Relaxed structures: P4/nmm BaHCl(001) on P42/nmc HfO2(001)

5 cells of BaHCl(001) on 8 of HfO2(001), with [2-10] along [110]; the film is strained by +3.2% and +3.2% in the plane and −3.6% along its normal. The learned potential PET-MAD placed the film on the substrate, for up to three pairs of terminations. DFT then relaxed up to 6 Å on each side of the interface, with the rest of the substrate held and the rest of the film rigid, and the same atoms of each slab alone.

The interface (30 Ba, 30 Cl, 30 H, 56 Hf and 112 O atoms), relaxed in r2SCAN+rVV10:
258
Lattice="7.1284 7.1284 0 -7.1284 7.1284 0 0 0 51.2" pbc="T T F"
O -1.809 3.572 6.619
O 1.755 3.572 6.619
O -5.373 7.136 6.619
O -1.809 7.136 6.619
O 1.755 7.136 6.619
O 5.319 7.136 6.619
O -1.809 10.7 6.619
O 1.755 10.7 6.619
Hf 1.76 1.789 7.563
Hf -1.805 5.354 7.563
Hf 1.76 5.354 7.563
Hf 5.324 5.354 7.563
Hf -1.805 8.918 7.563
Hf 1.76 8.918 7.563
Hf 5.324 8.918 7.563
Hf 1.76 12.482 7.563
O -0.021 1.791 8.497
O -3.586 5.355 8.497
O -0.022 5.355 8.497
O 3.543 5.355 8.497
O -3.586 8.92 8.497
O -0.021 8.92 8.497
O 3.543 8.92 8.497
O -0.021 12.484 8.497
O -1.803 3.571 9.228
O 1.761 3.571 9.228
O -5.367 7.135 9.228
O -1.803 7.135 9.228
O 1.761 7.135 9.228
O 5.325 7.135 9.228
O -1.803 10.699 9.228
O 1.761 10.699 9.228
Hf -0.024 3.565 10.201
Hf 3.541 3.565 10.201
Hf -3.588 7.129 10.201
Hf -0.024 7.129 10.201
Hf 3.541 7.129 10.201
Hf 7.105 7.129 10.201
Hf -0.024 10.693 10.201
Hf 3.541 10.693 10.201
O -0.004 1.783 11.2
O -3.569 5.347 11.2
O -0.004 5.347 11.2
O 3.56 5.347 11.2
O -3.569 8.911 11.2
O -0.004 8.911 11.2
O 3.56 8.911 11.2
O -0.004 12.476 11.2
O -1.78 3.565 11.798
O 1.784 3.564 11.798
O -5.345 7.129 11.798
O -1.78 7.129 11.798
O 1.784 7.129 11.798
O 5.348 7.129 11.798
O -1.78 10.693 11.798
O 1.784 10.693 11.798
Hf -1.782 1.782 12.811
Hf 1.782 1.782 12.811
Hf -5.346 5.346 12.811
Hf -1.782 5.346 12.811
Hf 1.782 5.346 12.811
Hf 5.346 5.346 12.811
Hf -1.782 8.911 12.811
Hf 1.782 8.911 12.811
O 0 1.782 13.85
O -3.564 5.346 13.85
O 0 5.346 13.85
O 3.564 5.346 13.85
O -3.564 8.911 13.85
O 0 8.911 13.85
O 3.564 8.911 13.85
O 0 12.475 13.85
O -1.782 3.564 14.349
O 1.782 3.564 14.349
O -5.346 7.129 14.349
O -1.782 7.128 14.349
O 1.782 7.129 14.349
O 5.346 7.128 14.349
O -1.782 10.693 14.349
O 1.782 10.693 14.349
Hf 0 0 15.387
Hf -3.564 3.564 15.387
Hf 0 3.564 15.387
Hf 3.564 3.564 15.387
Hf -3.564 7.129 15.387
Hf 0 7.128 15.387
Hf 3.564 7.128 15.387
Hf 0 10.693 15.387
O 0 1.782 16.426
O -3.564 5.346 16.426
O 0 5.346 16.426
O 3.564 5.346 16.426
O -3.564 8.911 16.426
O 0 8.911 16.426
O 3.564 8.911 16.426
O 0 12.475 16.426
O -1.782 3.564 16.925
O 1.782 3.564 16.925
O -5.346 7.129 16.925
O -1.782 7.128 16.925
O 1.782 7.129 16.925
O 5.346 7.128 16.925
O -1.782 10.693 16.925
O 1.782 10.693 16.925
Hf -1.782 1.782 17.963
Hf 1.782 1.782 17.963
Hf -5.346 5.346 17.963
Hf -1.782 5.346 17.963
Hf 1.782 5.346 17.963
Hf 5.346 5.346 17.963
Hf -1.782 8.911 17.963
Hf 1.782 8.911 17.963
O 0.013 5.545 18.922
O 3.57 9.224 18.878
O -0.009 1.751 18.984
O -3.571 5.369 18.979
O 0.01 8.888 18.977
O -3.567 9.011 18.988
O -0.012 12.647 18.956
O 3.564 5.267 19.055
O 1.706 3.578 19.451
O -1.811 7.192 19.544
O -1.713 3.672 19.578
O 1.894 7.147 19.599
O 5.217 7.178 19.567
O -5.303 7.255 19.648
O -1.703 10.758 19.627
O 1.74 10.826 19.572
Hf 7.066 7.171 20.435
Hf 3.502 3.521 20.486
Hf -3.56 3.564 20.516
Hf -0.004 7.071 20.467
Hf 0.024 3.388 20.584
Hf -3.537 7.24 20.685
Hf 0.049 10.713 20.651
Hf 3.55 6.938 20.793
O 3.407 8.869 21.392
O -0.288 1.678 21.532
O 0.123 5.222 21.469
O 0.278 8.853 21.477
O -3.464 5.392 21.567
O -3.068 9.038 21.554
O 0.16 12.642 21.562
O 3.71 5.099 21.777
O 1.785 3.242 21.985
O -1.516 7.053 22.158
O -1.853 3.479 22.301
O 5.217 7.134 22.349
O 1.896 10.8 22.303
O 1.993 6.926 22.388
O -4.877 7.351 22.444
O -1.175 10.738 22.44
Hf 1.597 5.021 23.036
Hf 1.993 8.875 23.048
Hf -1.775 5.302 23.113
Hf -1.339 8.852 23.09
Hf -5.091 5.495 23.208
Hf -1.338 12.559 23.162
Hf -1.546 1.785 23.348
Hf -4.859 9.108 23.676
O 0.287 1.704 24.097
O -0.083 5.112 24.079
O 3.623 8.722 24.109
O 0.278 12.971 24.147
O 0.327 8.783 24.165
O -3.386 5.444 24.264
O -2.839 8.996 24.286
O 2.306 3.836 24.446
Cl 4.462 5.652 25.259
Cl -1.724 2.749 25.952
Cl -4.707 8.056 26.105
Cl 1.379 11.09 26.056
Cl -0.393 6.826 26.45
Ba 1.018 3.99 26.829
Ba 2.573 8.334 26.838
Ba -1.707 9.584 26.855
Ba -0.203 13.934 26.886
Ba -3.142 5.398 27.074
H 3.281 3.321 28.188
H 2.009 6.079 28.205
H 4.697 7.488 28.209
H -1.057 11.807 28.227
H 0.391 1.844 28.317
H -1.029 4.606 28.443
H -5.308 6.132 28.416
H -2.511 7.624 28.415
H 0.451 9.02 28.353
H 3.301 10.321 28.391
Ba -0.275 6.829 29.7
Ba 1.131 11.094 29.749
Ba -1.719 2.509 29.782
Ba 3.994 5.389 29.766
Ba -4.595 8.296 29.774
Cl 1.131 3.971 30.703
Cl -3.146 5.397 30.703
Cl 2.557 8.249 30.703
Cl -1.72 9.674 30.703
Cl -0.294 13.951 30.703
Cl -1.72 2.546 32.907
Cl 3.983 5.397 32.907
Cl -0.294 6.823 32.907
Cl -4.571 8.249 32.907
Cl 1.132 11.1 32.907
Ba 1.13 3.97 33.847
Ba -3.147 5.396 33.847
Ba 2.556 8.247 33.847
Ba -1.721 9.673 33.847
Ba -0.295 13.95 33.847
H 0.416 1.834 35.267
H -1.006 4.683 35.269
H -5.283 6.109 35.269
H 1.842 6.111 35.267
H -2.435 7.537 35.267
H 4.696 7.535 35.269
H 0.419 8.961 35.269
H -3.858 10.386 35.269
H 3.268 10.388 35.267
H -1.009 11.814 35.267
Ba -1.721 2.546 36.689
Ba 3.982 5.397 36.689
Ba -0.296 6.823 36.689
Ba -4.573 8.248 36.689
Ba 1.13 11.1 36.689
Cl 1.131 3.971 37.629
Cl -3.146 5.397 37.629
Cl 2.557 8.249 37.629
Cl -1.72 9.674 37.629
Cl -0.294 13.951 37.629
Cl -1.72 2.546 39.833
Cl 3.983 5.397 39.833
Cl -0.294 6.823 39.833
Cl -4.571 8.249 39.833
Cl 1.132 11.1 39.833
Ba 1.122 3.972 40.768
Ba -3.155 5.398 40.768
Ba 6.825 6.824 40.768
Ba 2.548 8.249 40.768
Ba -1.729 9.675 40.768
H 0.408 1.834 42.167
H -1.013 4.683 42.168
H -5.291 6.108 42.168
H 1.834 6.111 42.167
H -2.443 7.537 42.167
H 4.689 7.534 42.168
H 0.412 8.96 42.168
H -3.865 10.385 42.168
H 3.26 10.388 42.167
H -1.017 11.814 42.167
Ba -1.727 2.55 43.582
Ba 3.976 5.401 43.582
Ba -0.301 6.827 43.582
Ba -4.578 8.253 43.582
Ba 1.125 11.104 43.582
Cl 1.125 3.978 44.546
Cl -3.152 5.404 44.546
Cl 6.828 6.829 44.546
Cl 2.551 8.255 44.546
Cl -1.726 9.681 44.546

The strained slab of P4/nmm BaHCl(001) alone (30 Ba, 30 Cl and 30 H atoms), relaxed in r2SCAN+rVV10:
90
Lattice="7.1284 7.1284 0 -7.1284 7.1284 0 0 0 32" pbc="T T F"
Cl -1.714 2.536 6.731
Cl 3.982 5.395 6.728
Cl -0.29 6.817 6.732
Cl -4.563 8.24 6.733
Cl 1.127 11.094 6.734
Ba 1.133 3.969 7.69
Ba -3.14 5.396 7.693
Ba 2.562 8.242 7.69
Ba -1.715 9.675 7.692
Ba -0.295 13.949 7.692
H 0.424 1.824 9.1
H -1.005 4.68 9.099
H -5.282 6.107 9.098
H 1.847 6.101 9.1
H -2.428 7.526 9.102
H 4.696 7.528 9.103
H 0.419 8.955 9.103
H -3.858 10.383 9.101
H 3.275 10.38 9.1
H -1.006 11.806 9.101
Ba -1.716 2.54 10.492
Ba 3.987 5.394 10.499
Ba -0.289 6.819 10.498
Ba -4.566 8.245 10.494
Ba 1.136 11.097 10.493
Cl 1.135 3.965 11.43
Cl -3.142 5.391 11.43
Cl 2.561 8.242 11.43
Cl -1.716 9.668 11.43
Cl -0.29 13.945 11.43
Cl -1.716 2.54 13.634
Cl 3.987 5.391 13.634
Cl -0.29 6.817 13.634
Cl -4.567 8.242 13.634
Cl 1.136 11.094 13.634
Ba 1.134 3.964 14.574
Ba -3.143 5.39 14.574
Ba 2.56 8.241 14.574
Ba -1.717 9.667 14.574
Ba -0.291 13.944 14.574
H 0.42 1.828 15.994
H -1.002 4.677 15.996
H -5.279 6.103 15.996
H 1.846 6.105 15.994
H -2.431 7.531 15.994
H 4.7 7.529 15.996
H 0.423 8.954 15.996
H -3.854 10.38 15.996
H 3.272 10.382 15.994
H -1.006 11.808 15.994
Ba -1.717 2.539 17.416
Ba 3.985 5.391 17.416
Ba -0.292 6.816 17.416
Ba -4.569 8.242 17.416
Ba 1.134 11.093 17.416
Cl 1.135 3.965 18.355
Cl -3.142 5.391 18.355
Cl 2.561 8.242 18.355
Cl -1.716 9.668 18.355
Cl -0.29 13.945 18.355
Cl -1.716 2.54 20.56
Cl 3.987 5.391 20.56
Cl -0.29 6.817 20.56
Cl -4.567 8.242 20.56
Cl 1.136 11.094 20.56
Ba 1.126 3.966 21.494
Ba -3.151 5.392 21.494
Ba 2.552 8.243 21.494
Ba -1.725 9.669 21.494
Ba -0.3 13.946 21.494
H 0.412 1.828 22.894
H -1.01 4.676 22.895
H -5.287 6.102 22.895
H 1.838 6.105 22.894
H -2.439 7.531 22.894
H 4.693 7.528 22.895
H 0.416 8.953 22.895
H -3.861 10.379 22.895
H 3.263 10.382 22.894
H -1.014 11.808 22.894
Ba -1.723 2.544 24.309
Ba 3.98 5.395 24.309
Ba -0.297 6.821 24.309
Ba -4.574 8.246 24.309
Ba 1.129 11.098 24.309
Cl 1.129 3.972 25.272
Cl -3.148 5.398 25.272
Cl 2.555 8.249 25.272
Cl -1.723 9.675 25.272
Cl -0.297 13.952 25.272
